Relaxed crystal structures

Bi2InTaO7 (Imma), relaxed in HSE06:
{"group": "Imma", "cell": {"a": 7.475, "b": 7.56, "c": 10.665}, "sites": [["Bi", "4a", 0, 0, 0], ["Bi", "4c", 0.25, 0.25, 0.25], ["In", "4d", 0.25, 0.25, 0.75], ["Ta", "4b", 0, 0, 0.5], ["O", "4e", 0, 0.25, 0.1299], ["O", "4e", 0, 0.25, 0.4533], ["O", "4e", 0, 0.25, 0.8496], ["O", "16j", 0.1948, 0.0256, 0.6257]]}

Bi8In3IrTa4O28 (P1), relaxed in HSE06:
{"group": "P1", "cell": {"a": 7.634, "b": 7.641, "c": 10.783, "alpha": 90.28, "beta": 90.7, "gamma": 90.29}, "sites": [["Bi", "1a", 0.015, 0.025, 0.978], ["Bi", "1a", 0.9289, 0.5233, 0.0267], ["Bi", "1a", 0.5024, 0.4501, 0.5302], ["Bi", "1a", 0.4363, 0.9541, 0.4843], ["Bi", "1a", 0.2361, 0.302, 0.238], ["Bi", "1a", 0.7366, 0.1752, 0.2716], ["Bi", "1a", 0.7067, 0.793, 0.7691], ["Bi", "1a", 0.2071, 0.6771, 0.7401], ["Ir", "1a", 0.2177, 0.2413, 0.7551], ["In", "1a", 0.7212, 0.2391, 0.7539], ["In", "1a", 0.7179, 0.7328, 0.2553], ["In", "1a", 0.2187, 0.7458, 0.2529], ["Ta", "1a", -0.0188, -0.0218, 0.5197], ["Ta", "1a", -0.0356, 0.4761, 0.4939], ["Ta", "1a", 0.4755, 0.4922, -0.0098], ["Ta", "1a", 0.4615, -0.0044, 0.0106], ["O", "1a", -0.0014, 0.2901, 0.1353], ["O", "1a", -0.0527, 0.7862, 0.8732], ["O", "1a", 0.4424, 0.689, 0.635], ["O", "1a", 0.5032, 0.185, 0.3763], ["O", "1a", -0.039, 0.2266, 0.4556], ["O", "1a", -0.0094, 0.7245, 0.5612], ["O", "1a", 0.4677, 0.744, 0.9486], ["O", "1a", 0.4627, 0.2468, 0.0522], ["O", "1a", -0.0238, 0.2214, 0.8374], ["O", "1a", -0.0296, 0.7186, 0.1677], ["O", "1a", 0.4716, 0.7629, 0.3421], ["O", "1a", 0.4599, 0.2591, 0.67], ["O", "1a", 0.1477, 0.0486, 0.6369], ["O", "1a", 0.779, 0.0005, 0.6355], ["O", "1a", 0.1455, 0.4382, 0.6375], ["O", "1a", 0.7635, 0.4322, 0.6137], ["O", "1a", 0.1769, 0.9346, 0.3997], ["O", "1a", 0.8071, 0.9449, 0.3736], ["O", "1a", 0.1543, 0.5073, 0.3711], ["O", "1a", 0.7838, 0.5303, 0.3818], ["O", "1a", 0.3064, 0.5311, 0.1357], ["O", "1a", 0.6738, 0.5426, 0.1121], ["O", "1a", 0.2727, 0.9448, 0.1181], ["O", "1a", 0.646, 0.9661, 0.138], ["O", "1a", 0.284, 0.4551, 0.8666], ["O", "1a", 0.662, 0.4448, 0.8814], ["O", "1a", 0.2679, 0.0506, 0.886], ["O", "1a", 0.6412, 0.0257, 0.8728]]}

Bi8In3RuTa3WO28 (P1), relaxed in HSE06:
{"group": "P1", "cell": {"a": 7.644, "b": 7.636, "c": 10.771, "alpha": 90.48, "beta": 90.63, "gamma": 90.46}, "sites": [["Bi", "1a", 0.045, 0.037, 0.974], ["Bi", "1a", 0.966, 0.5362, 0.0247], ["Bi", "1a", 0.5375, 0.4607, 0.5268], ["Bi", "1a", 0.4702, 0.9707, 0.4851], ["Bi", "1a", 0.2718, 0.3161, 0.2365], ["Bi", "1a", 0.7719, 0.1866, 0.2651], ["Bi", "1a", 0.7263, 0.7887, 0.7766], ["Bi", "1a", 0.2388, 0.6815, 0.741], ["Ru", "1a", 0.2462, 0.2482, 0.7489], ["In", "1a", 0.7518, 0.2489, 0.7487], ["In", "1a", 0.7515, 0.7444, 0.2517], ["In", "1a", 0.2535, 0.7599, 0.2532], ["W", "1a", 0.0078, 0.9874, 0.5165], ["Ta", "1a", 0.9973, 0.4829, 0.4891], ["Ta", "1a", 0.5097, 0.4983, 0.9867], ["Ta", "1a", 0.4931, 0.0046, 0.0049], ["O", "1a", 0.0353, 0.2993, 0.1376], ["O", "1a", 0.9704, 0.7887, 0.88], ["O", "1a", 0.4761, 0.6932, 0.6416], ["O", "1a", 0.542, 0.1934, 0.3775], ["O", "1a", 0.9959, 0.2359, 0.4491], ["O", "1a", 0.0199, 0.7449, 0.5475], ["O", "1a", 0.5142, 0.7563, 0.9384], ["O", "1a", 0.502, 0.258, 0.0451], ["O", "1a", -0.0004, 0.227, 0.835], ["O", "1a", 0.0067, 0.7281, 0.1666], ["O", "1a", 0.5073, 0.78, 0.3425], ["O", "1a", 0.4967, 0.2661, 0.6606], ["O", "1a", 0.1574, 0.067, 0.6314], ["O", "1a", 0.8091, 0.0139, 0.6167], ["O", "1a", 0.1706, 0.4564, 0.6322], ["O", "1a", 0.7987, 0.4457, 0.6091], ["O", "1a", 0.2091, 0.9539, 0.3992], ["O", "1a", 0.8501, 0.9578, 0.3662], ["O", "1a", 0.1904, 0.5199, 0.3676], ["O", "1a", 0.8177, 0.5398, 0.376], ["O", "1a", 0.3445, 0.5452, 0.1323], ["O", "1a", 0.7087, 0.5553, 0.1067], ["O", "1a", 0.3136, 0.9519, 0.1174], ["O", "1a", 0.6825, 0.9769, 0.1332], ["O", "1a", 0.3162, 0.4718, 0.8659], ["O", "1a", 0.6943, 0.4663, 0.8717], ["O", "1a", 0.299, 0.0556, 0.8855], ["O", "1a", 0.671, 0.0374, 0.8655]]}

Bi8In3RuTa4O27F (P1), relaxed in HSE06:
{"group": "P1", "cell": {"a": 7.661, "b": 7.648, "c": 10.753, "alpha": 90.46, "beta": 90.38, "gamma": 90.65}, "sites": [["Bi", "1a", 0.015, 0.025, 0.978], ["Bi", "1a", 0.9001, 0.5525, -0.011], ["Bi", "1a", 0.4835, 0.4802, 0.4972], ["Bi", "1a", 0.4106, 0.9859, 0.4544], ["Bi", "1a", 0.2265, 0.3225, 0.2076], ["Bi", "1a", 0.7214, 0.2053, 0.2404], ["Bi", "1a", 0.6837, 0.8108, 0.7377], ["Bi", "1a", 0.1852, 0.7036, 0.7072], ["Ru", "1a", 0.2037, 0.2691, 0.7222], ["In", "1a", 0.6908, 0.2641, 0.7172], ["In", "1a", 0.6954, 0.7651, 0.2235], ["In", "1a", 0.1987, 0.7675, 0.2232], ["Ta", "1a", -0.0382, 0.0082, 0.4877], ["Ta", "1a", -0.0559, 0.5056, 0.4614], ["Ta", "1a", 0.4524, 0.517, -0.042], ["Ta", "1a", 0.4483, 0.0231, -0.0284], ["O", "1a", -0.0042, 0.2556, 0.1082], ["O", "1a", -0.0836, 0.7621, 0.8551], ["O", "1a", 0.431, 0.7133, 0.6137], ["O", "1a", 0.4862, 0.2125, 0.3496], ["O", "1a", -0.0616, 0.2564, 0.4226], ["O", "1a", -0.034, 0.755, 0.5249], ["O", "1a", 0.4614, 0.7728, 0.9137], ["O", "1a", 0.4448, 0.2745, 0.0208], ["F", "1a", -0.0531, 0.2573, 0.8073], ["O", "1a", -0.0483, 0.7651, 0.1251], ["O", "1a", 0.4493, 0.7901, 0.3118], ["O", "1a", 0.4422, 0.2836, 0.6312], ["O", "1a", 0.1308, 0.075, 0.6007], ["O", "1a", 0.765, 0.0317, 0.6074], ["O", "1a", 0.1274, 0.4724, 0.6001], ["O", "1a", 0.7438, 0.4629, 0.582], ["O", "1a", 0.1569, 0.9668, 0.3633], ["O", "1a", 0.7872, 0.9753, 0.3392], ["O", "1a", 0.1287, 0.5343, 0.3326], ["O", "1a", 0.7653, 0.5612, 0.3472], ["O", "1a", 0.2822, 0.5554, 0.1003], ["O", "1a", 0.6507, 0.5793, 0.0792], ["O", "1a", 0.2522, 0.9635, 0.0847], ["O", "1a", 0.6233, 0.9977, 0.1069], ["O", "1a", 0.2671, 0.4959, 0.835], ["O", "1a", 0.6472, 0.4669, 0.8513], ["O", "1a", 0.2496, 0.0759, 0.861], ["O", "1a", 0.6237, 0.0534, 0.8387]]}

Bi8In3IrTa3SbO28 (P1), relaxed in HSE06:
{"group": "P1", "cell": {"a": 7.608, "b": 7.63, "c": 10.757, "alpha": 90.37, "beta": 90.71, "gamma": 90.29}, "sites": [["Bi", "1a", 0.045, 0.037, 0.974], ["Bi", "1a", 0.9582, 0.535, 0.0236], ["Bi", "1a", 0.5325, 0.4643, 0.5245], ["Bi", "1a", 0.4615, 0.9707, 0.4868], ["Bi", "1a", 0.2669, 0.3131, 0.2334], ["Bi", "1a", 0.7657, 0.189, 0.2685], ["Bi", "1a", 0.738, 0.8028, 0.7645], ["Bi", "1a", 0.235, 0.6943, 0.7344], ["Ir", "1a", 0.2485, 0.2489, 0.7477], ["In", "1a", 0.7528, 0.2532, 0.7495], ["In", "1a", 0.7431, 0.7424, 0.2518], ["In", "1a", 0.2479, 0.7586, 0.2484], ["Sb", "1a", 0.0097, 0.9926, 0.5121], ["Ta", "1a", 0.996, 0.4903, 0.4906], ["Ta", "1a", 0.5028, 0.5043, 0.984], ["Ta", "1a", 0.4925, 0.0084, 0.0059], ["O", "1a", 0.0267, 0.2997, 0.1323], ["O", "1a", 0.9772, 0.7961, 0.8701], ["O", "1a", 0.4715, 0.7067, 0.6298], ["O", "1a", 0.5329, 0.2039, 0.3741], ["O", "1a", 0.9934, 0.239, 0.4515], ["O", "1a", 0.0244, 0.7373, 0.5593], ["O", "1a", 0.4987, 0.7555, 0.9434], ["O", "1a", 0.4948, 0.2578, 0.0484], ["O", "1a", 0.0081, 0.2322, 0.8318], ["O", "1a", -0.0024, 0.7318, 0.165], ["O", "1a", 0.4977, 0.776, 0.3395], ["O", "1a", 0.4921, 0.2685, 0.6631], ["O", "1a", 0.2007, 0.0392, 0.6308], ["O", "1a", 0.8158, 0.0166, 0.6321], ["O", "1a", 0.1776, 0.4489, 0.6311], ["O", "1a", 0.7944, 0.4482, 0.6102], ["O", "1a", 0.204, 0.9535, 0.3929], ["O", "1a", 0.8359, 0.9539, 0.3746], ["O", "1a", 0.1837, 0.5197, 0.3659], ["O", "1a", 0.8126, 0.5401, 0.3781], ["O", "1a", 0.3336, 0.543, 0.1293], ["O", "1a", 0.7025, 0.5508, 0.109], ["O", "1a", 0.3017, 0.9572, 0.1127], ["O", "1a", 0.6755, 0.9768, 0.1361], ["O", "1a", 0.3159, 0.4604, 0.8611], ["O", "1a", 0.6943, 0.4592, 0.8768], ["O", "1a", 0.2986, 0.0602, 0.8803], ["O", "1a", 0.6724, 0.0373, 0.8678]]}

TlBi8In2RhTa4O28 (P1), relaxed in HSE06:
{"group": "P1", "cell": {"a": 7.65, "b": 7.652, "c": 10.82, "alpha": 90.27, "beta": 90.3, "gamma": 90.65}, "sites": [["Bi", "1a", 0.015, 0.025, 0.978], ["Bi", "1a", 0.9299, 0.519, 0.0267], ["Bi", "1a", 0.5029, 0.4471, 0.535], ["Bi", "1a", 0.4303, 0.9561, 0.4902], ["Bi", "1a", 0.2366, 0.3041, 0.2396], ["Bi", "1a", 0.7369, 0.1775, 0.277], ["Bi", "1a", 0.7034, 0.7917, 0.7739], ["Bi", "1a", 0.2037, 0.6702, 0.7424], ["Rh", "1a", 0.2159, 0.2383, 0.7569], ["In", "1a", 0.7197, 0.2377, 0.7566], ["Tl", "1a", 0.7131, 0.7275, 0.2578], ["In", "1a", 0.2162, 0.7465, 0.2559], ["Ta", "1a", -0.0205, -0.0226, 0.524], ["Ta", "1a", -0.0365, 0.4736, 0.4976], ["Ta", "1a", 0.4732, 0.4913, -0.0092], ["Ta", "1a", 0.4594, -0.0027, 0.0132], ["O", "1a", 0.0021, 0.2903, 0.137], ["O", "1a", -0.0572, 0.7863, 0.8762], ["O", "1a", 0.4391, 0.6856, 0.6398], ["O", "1a", 0.5019, 0.1834, 0.3808], ["O", "1a", -0.0356, 0.2249, 0.4624], ["O", "1a", -0.0124, 0.7223, 0.5624], ["O", "1a", 0.4698, 0.7436, 0.9534], ["O", "1a", 0.4521, 0.248, 0.0525], ["O", "1a", -0.0248, 0.2206, 0.8382], ["O", "1a", -0.0286, 0.7147, 0.1665], ["O", "1a", 0.4655, 0.7618, 0.3489], ["O", "1a", 0.4581, 0.2541, 0.6733], ["O", "1a", 0.1503, 0.0449, 0.6393], ["O", "1a", 0.7798, -0.0007, 0.6398], ["O", "1a", 0.1413, 0.4332, 0.6405], ["O", "1a", 0.7614, 0.4317, 0.6186], ["O", "1a", 0.175, 0.9344, 0.4028], ["O", "1a", 0.8078, 0.9486, 0.3787], ["O", "1a", 0.1484, 0.5087, 0.3722], ["O", "1a", 0.7774, 0.5135, 0.3874], ["O", "1a", 0.3103, 0.534, 0.1397], ["O", "1a", 0.6765, 0.5285, 0.1113], ["O", "1a", 0.2717, 0.9431, 0.1208], ["O", "1a", 0.6433, 0.9783, 0.1389], ["O", "1a", 0.2824, 0.4518, 0.8691], ["O", "1a", 0.6586, 0.4454, 0.8811], ["O", "1a", 0.2675, 0.0487, 0.887], ["O", "1a", 0.6394, 0.026, 0.8755]]}

TlBi7In3IrTa4O28 (P1), relaxed in HSE06:
{"group": "P1", "cell": {"a": 7.538, "b": 7.614, "c": 10.799, "alpha": 89.59, "beta": 90.22, "gamma": 90.72}, "sites": [["Bi", "1a", 0.045, 0.037, 0.974], ["Bi", "1a", 0.9529, 0.5408, 0.0251], ["Bi", "1a", 0.5349, 0.4762, 0.5234], ["Bi", "1a", 0.4852, 0.9764, 0.4702], ["Bi", "1a", 0.2651, 0.3115, 0.2413], ["Tl", "1a", 0.7723, 0.2126, 0.2601], ["Bi", "1a", 0.7364, 0.8101, 0.7645], ["Bi", "1a", 0.2397, 0.7049, 0.732], ["Ir", "1a", 0.2524, 0.2595, 0.7488], ["In", "1a", 0.7556, 0.2597, 0.7497], ["In", "1a", 0.7537, 0.7631, 0.25], ["In", "1a", 0.2506, 0.7607, 0.2476], ["Ta", "1a", 0.0163, 0.9999, 0.5129], ["Ta", "1a", 1.0004, 0.4966, 0.4907], ["Ta", "1a", 0.5015, 0.509, 0.9844], ["Ta", "1a", 0.4964, 0.0124, 0.0057], ["O", "1a", -0.016, 0.3029, 0.1565], ["O", "1a", 0.977, 0.7954, 0.8775], ["O", "1a", 0.4775, 0.7279, 0.6209], ["O", "1a", 0.5325, 0.2321, 0.3524], ["O", "1a", 1.0048, 0.2493, 0.4543], ["O", "1a", 0.0311, 0.7441, 0.558], ["O", "1a", 0.4952, 0.7615, 0.9399], ["O", "1a", 0.4898, 0.2633, 0.0433], ["O", "1a", 0.0095, 0.2391, 0.8334], ["O", "1a", 0.0017, 0.741, 0.1608], ["O", "1a", 0.5038, 0.7781, 0.3351], ["O", "1a", 0.4965, 0.2809, 0.6635], ["O", "1a", 0.1862, 0.065, 0.6314], ["O", "1a", 0.8156, 0.0194, 0.6337], ["O", "1a", 0.1895, 0.4612, 0.6308], ["O", "1a", 0.7997, 0.4554, 0.6095], ["O", "1a", 0.213, 0.957, 0.3914], ["O", "1a", 0.8259, 0.9695, 0.3788], ["O", "1a", 0.2002, 0.5237, 0.3675], ["O", "1a", 0.8242, 0.5559, 0.3763], ["O", "1a", 0.3239, 0.5384, 0.1282], ["O", "1a", 0.6975, 0.5662, 0.1091], ["O", "1a", 0.3019, 0.9595, 0.1122], ["O", "1a", 0.6814, 0.9837, 0.1265], ["O", "1a", 0.3176, 0.4738, 0.8578], ["O", "1a", 0.6992, 0.4657, 0.8794], ["O", "1a", 0.2978, 0.0645, 0.8785], ["O", "1a", 0.6749, 0.0428, 0.8659]]}

Bi8In3IrTa4O27S (P1), relaxed in HSE06:
{"group": "P1", "cell": {"a": 7.75, "b": 7.635, "c": 10.772, "alpha": 90.65, "beta": 91.43, "gamma": 91.14}, "sites": [["Bi", "1a", 0.015, 0.025, 0.978], ["Bi", "1a", 0.9444, 0.5552, -0.0529], ["Bi", "1a", 0.5493, 0.5386, 0.4645], ["Bi", "1a", 0.4492, 1.0395, 0.4256], ["Bi", "1a", 0.2489, 0.3555, 0.1875], ["Bi", "1a", 0.7454, 0.2535, 0.2003], ["Bi", "1a", 0.7585, 0.8531, 0.6883], ["Bi", "1a", 0.259, 0.7546, 0.7032], ["Ir", "1a", 0.2646, 0.3193, 0.6837], ["In", "1a", 0.7327, 0.3036, 0.6921], ["In", "1a", 0.7387, 0.8123, 0.2018], ["In", "1a", 0.2448, 0.8078, 0.1919], ["Ta", "1a", 0.0074, 0.06, 0.4512], ["Ta", "1a", -0.0047, 0.5577, 0.4392], ["Ta", "1a", 0.4957, 0.5541, -0.0524], ["Ta", "1a", 0.4828, 0.0581, -0.0691], ["O", "1a", 0.0099, 0.2655, 0.1002], ["O", "1a", 0.0254, 0.764, 0.8321], ["O", "1a", 0.5202, 0.7682, 0.5934], ["O", "1a", 0.5092, 0.2635, 0.3195], ["O", "1a", -0.0084, 0.3088, 0.3985], ["O", "1a", 0.01, 0.8076, 0.496], ["O", "1a", 0.4684, 0.8041, 0.8891], ["O", "1a", 0.4838, 0.309, -0.0027], ["S", "1a", 0.0221, 0.3053, 0.7912], ["O", "1a", -0.0103, 0.8237, 0.1164], ["O", "1a", 0.4895, 0.8397, 0.2825], ["O", "1a", 0.4988, 0.3289, 0.5938], ["O", "1a", 0.1823, 0.1273, 0.5651], ["O", "1a", 0.8093, 0.0746, 0.5706], ["O", "1a", 0.1826, 0.5283, 0.5765], ["O", "1a", 0.7974, 0.5088, 0.5572], ["O", "1a", 0.1955, 1.0127, 0.331], ["O", "1a", 0.8208, 1.0359, 0.312], ["O", "1a", 0.168, 0.5808, 0.3056], ["O", "1a", 0.8044, 0.6108, 0.3292], ["O", "1a", 0.2963, 0.5824, 0.0673], ["O", "1a", 0.6644, 0.626, 0.0669], ["O", "1a", 0.2844, 1.0061, 0.0443], ["O", "1a", 0.6732, 1.0387, 0.0715], ["O", "1a", 0.3423, 0.522, 0.7949], ["O", "1a", 0.6976, 0.5063, 0.8402], ["O", "1a", 0.346, 0.1305, 0.8], ["O", "1a", 0.6816, 0.0676, 0.8101]]}

Bi8In3IrTa3AsO28 (P1), relaxed in HSE06:
{"group": "P1", "cell": {"a": 7.527, "b": 7.588, "c": 10.698, "alpha": 90.42, "beta": 90.41, "gamma": 89.62}, "sites": [["Bi", "1a", 0.045, 0.037, 0.974], ["Bi", "1a", 0.9664, 0.5379, 0.0091], ["Bi", "1a", 0.5302, 0.4711, 0.5163], ["Bi", "1a", 0.4631, 0.9876, 0.476], ["Bi", "1a", 0.2857, 0.3166, 0.2242], ["Bi", "1a", 0.8013, 0.2409, 0.2769], ["Bi", "1a", 0.7716, 0.8042, 0.7264], ["Bi", "1a", 0.2718, 0.7741, 0.7532], ["Ir", "1a", 0.2511, 0.2424, 0.7299], ["In", "1a", 0.7657, 0.254, 0.7337], ["In", "1a", 0.7559, 0.7456, 0.2443], ["In", "1a", 0.2583, 0.7639, 0.2339], ["As", "1a", 0.0133, 0.9974, 0.4882], ["Ta", "1a", 1.0185, 0.5069, 0.4892], ["Ta", "1a", 0.5069, 0.4989, 0.9644], ["Ta", "1a", 0.5145, 0.0034, -0.0093], ["O", "1a", 0.0308, 0.3143, 0.1368], ["O", "1a", 1.0126, 0.8001, 0.8686], ["O", "1a", 0.5093, 0.7963, 0.6305], ["O", "1a", 0.5438, 0.2717, 0.3759], ["O", "1a", 0.9984, 0.2325, 0.4342], ["O", "1a", 0.0162, 0.7537, 0.5345], ["O", "1a", 0.476, 0.7514, 0.9141], ["O", "1a", 0.5079, 0.2504, 0.026], ["O", "1a", 0.0164, 0.2293, 0.8221], ["O", "1a", 1.0073, 0.738, 0.1509], ["O", "1a", 0.5047, 0.7802, 0.3295], ["O", "1a", 0.5008, 0.2583, 0.6452], ["O", "1a", 0.1942, 0.0346, 0.6065], ["O", "1a", 0.8432, 0.0292, 0.609], ["O", "1a", 0.1812, 0.4344, 0.6113], ["O", "1a", 0.803, 0.4556, 0.5955], ["O", "1a", 0.1958, 0.9561, 0.3808], ["O", "1a", 0.8446, 0.9575, 0.3716], ["O", "1a", 0.2012, 0.5228, 0.3565], ["O", "1a", 0.8264, 0.5159, 0.3558], ["O", "1a", 0.3434, 0.5427, 0.1151], ["O", "1a", 0.7081, 0.5537, 0.0933], ["O", "1a", 0.3051, 0.9645, 0.0934], ["O", "1a", 0.6822, 0.9458, 0.1082], ["O", "1a", 0.3279, 0.4393, 0.8478], ["O", "1a", 0.7067, 0.4642, 0.8588], ["O", "1a", 0.2998, 0.0378, 0.8513], ["O", "1a", 0.6856, 0.0251, 0.8453]]}

Bi7CuIn4Ta3ReO28 (P1), relaxed in HSE06:
{"group": "P1", "cell": {"a": 7.529, "b": 7.65, "c": 10.927, "alpha": 89.22, "beta": 88.86, "gamma": 91.35}, "sites": [["Bi", "1a", 0.045, 0.037, 0.974], ["Bi", "1a", 0.9644, 0.5433, 0.0288], ["Bi", "1a", 0.5591, 0.4756, 0.5071], ["Bi", "1a", 0.4843, 0.9998, 0.4631], ["Bi", "1a", 0.2371, 0.3205, 0.2471], ["Cu", "1a", 0.7692, 0.2682, 0.2665], ["Bi", "1a", 0.729, 0.7796, 0.7744], ["Bi", "1a", 0.255, 0.7052, 0.738], ["In", "1a", 0.257, 0.2561, 0.7415], ["In", "1a", 0.7541, 0.2727, 0.7487], ["In", "1a", 0.7599, 0.7756, 0.2393], ["In", "1a", 0.2633, 0.7755, 0.2409], ["Re", "1a", 0.0181, 1.0366, 0.4933], ["Ta", "1a", 1.0095, 0.5434, 0.4908], ["Ta", "1a", 0.5056, 0.5096, 0.9863], ["Ta", "1a", 0.5106, 0.0126, -0.0061], ["O", "1a", -0.0167, 0.324, 0.1728], ["O", "1a", 0.9716, 0.7944, 0.8951], ["O", "1a", 0.4982, 0.7133, 0.6419], ["O", "1a", 0.5609, 0.2393, 0.3701], ["O", "1a", 1.0316, 0.2618, 0.4445], ["O", "1a", 0.0363, 0.7749, 0.542], ["O", "1a", 0.5131, 0.7639, 0.9192], ["O", "1a", 0.5103, 0.2661, 0.0157], ["O", "1a", 0.0004, 0.2281, 0.825], ["O", "1a", 0.0126, 0.7413, 0.1595], ["O", "1a", 0.5146, 0.8014, 0.3266], ["O", "1a", 0.5085, 0.2807, 0.6512], ["O", "1a", 0.204, 0.0576, 0.5995], ["O", "1a", 0.847, 0.0539, 0.6027], ["O", "1a", 0.1751, 0.4803, 0.6285], ["O", "1a", 0.8124, 0.4525, 0.5991], ["O", "1a", 0.2257, 0.9836, 0.3769], ["O", "1a", 0.8845, 0.9645, 0.3702], ["O", "1a", 0.2002, 0.5457, 0.3628], ["O", "1a", 0.8223, 0.5844, 0.3819], ["O", "1a", 0.3295, 0.5413, 0.1225], ["O", "1a", 0.6992, 0.5763, 0.1001], ["O", "1a", 0.3119, 0.9617, 0.1014], ["O", "1a", 0.6888, 0.9644, 0.102], ["O", "1a", 0.3196, 0.4857, 0.8606], ["O", "1a", 0.7044, 0.4936, 0.8631], ["O", "1a", 0.2933, 0.0502, 0.8724], ["O", "1a", 0.6662, 0.0445, 0.8431]]}

Bi8In2RhIrTa4O28 (P1), relaxed in HSE06:
{"group": "P1", "cell": {"a": 7.567, "b": 7.617, "c": 10.708, "alpha": 90.39, "beta": 90.07, "gamma": 89.88}, "sites": [["Bi", "1a", 0.045, 0.037, 0.974], ["Bi", "1a", 0.9746, 0.5293, 0.0199], ["Bi", "1a", 0.5476, 0.4541, 0.5324], ["Bi", "1a", 0.4769, 0.9609, 0.4827], ["Bi", "1a", 0.2753, 0.3094, 0.2365], ["Bi", "1a", 0.7753, 0.1814, 0.2678], ["Bi", "1a", 0.7489, 0.8051, 0.764], ["Bi", "1a", 0.2491, 0.6922, 0.7399], ["Ir", "1a", 0.258, 0.2511, 0.7544], ["Rh", "1a", 0.7577, 0.2408, 0.7518], ["In", "1a", 0.7587, 0.7376, 0.254], ["In", "1a", 0.2575, 0.7526, 0.2508], ["Ta", "1a", 0.0196, 0.9918, 0.5198], ["Ta", "1a", 1.0036, 0.4848, 0.4984], ["Ta", "1a", 0.519, 0.4976, 0.9854], ["Ta", "1a", 0.5018, 0.0042, 0.0072], ["O", "1a", 0.0388, 0.2967, 0.1298], ["O", "1a", 0.9892, 0.7924, 0.8708], ["O", "1a", 0.4894, 0.7007, 0.6317], ["O", "1a", 0.5383, 0.1947, 0.3722], ["O", "1a", 1.0048, 0.2364, 0.4523], ["O", "1a", 0.0194, 0.7373, 0.5673], ["O", "1a", 0.5181, 0.7536, 0.9394], ["O", "1a", 0.5016, 0.2543, 0.0527], ["O", "1a", 1.0081, 0.2318, 0.8319], ["O", "1a", 0.0099, 0.7227, 0.1646], ["O", "1a", 0.5104, 0.7682, 0.3392], ["O", "1a", 0.5081, 0.2606, 0.6747], ["O", "1a", 0.1927, 0.0568, 0.6353], ["O", "1a", 0.8162, 0.0268, 0.6369], ["O", "1a", 0.1931, 0.4506, 0.635], ["O", "1a", 0.8084, 0.4289, 0.6214], ["O", "1a", 0.2148, 0.9397, 0.3994], ["O", "1a", 0.8432, 0.953, 0.3743], ["O", "1a", 0.189, 0.5186, 0.3703], ["O", "1a", 0.8153, 0.5411, 0.3901], ["O", "1a", 0.3445, 0.5382, 0.1315], ["O", "1a", 0.7147, 0.5499, 0.1061], ["O", "1a", 0.3139, 0.9514, 0.1163], ["O", "1a", 0.6888, 0.9728, 0.135], ["O", "1a", 0.3173, 0.4673, 0.867], ["O", "1a", 0.6958, 0.4337, 0.872], ["O", "1a", 0.3063, 0.06, 0.8844], ["O", "1a", 0.6909, 0.0432, 0.871]]}
